Relaxed structures: WSeTe on PtO2

In the stack, the two sheets are strained by up to about 3% to share a cell.

The stack (O18Pt9Se7Te7W7), relaxed in r2SCAN+rVV10:
48
Lattice="9.2015 0 0 -4.6007 7.9687 0 0 0 22.5672" pbc="T T F"
O 0 1.769 6.966
O 3.065 1.769 6.964
O 6.136 1.77 6.965
O -1.531 4.426 6.965
O 1.533 4.428 6.965
O 4.601 4.428 6.964
O -3.069 7.082 6.965
O -0.001 7.084 6.965
O 3.067 7.086 6.965
Pt 6.134 0 7.949
Pt -1.532 2.655 7.949
Pt 1.532 2.656 7.947
Pt 4.601 2.655 7.943
Pt -3.066 5.312 7.947
Pt 0 5.313 7.949
Pt 3.067 5.314 7.945
Pt -1.535 7.968 7.948
Pt 0 0 7.95
O 1.533 0.888 8.934
O 4.596 0.885 8.931
O 7.667 0.884 8.936
O 0.001 3.544 8.935
O 3.068 3.545 8.924
O 6.134 3.537 8.929
O -1.533 6.197 8.935
O 1.535 6.199 8.934
O 4.605 6.196 8.932
Te 5.572 0.93 12.117
Te -0.346 2.067 12.114
Te 2.938 3.202 12.123
Te 6.227 4.35 12.119
Te 0.308 5.482 12.115
Te 3.591 6.622 12.116
Te -2.317 7.756 12.115
W 0.31 0.171 13.951
W 3.597 1.307 13.953
W 6.883 2.447 13.951
W 0.966 3.585 13.952
W 4.253 4.725 13.952
W -1.661 5.863 13.954
W 1.624 7 13.952
Se 5.569 0.93 15.547
Se -0.348 2.067 15.547
Se 2.939 3.205 15.547
Se 6.225 4.344 15.547
Se 0.31 5.482 15.546
Se 3.597 6.621 15.546
Se -2.319 7.76 15.547
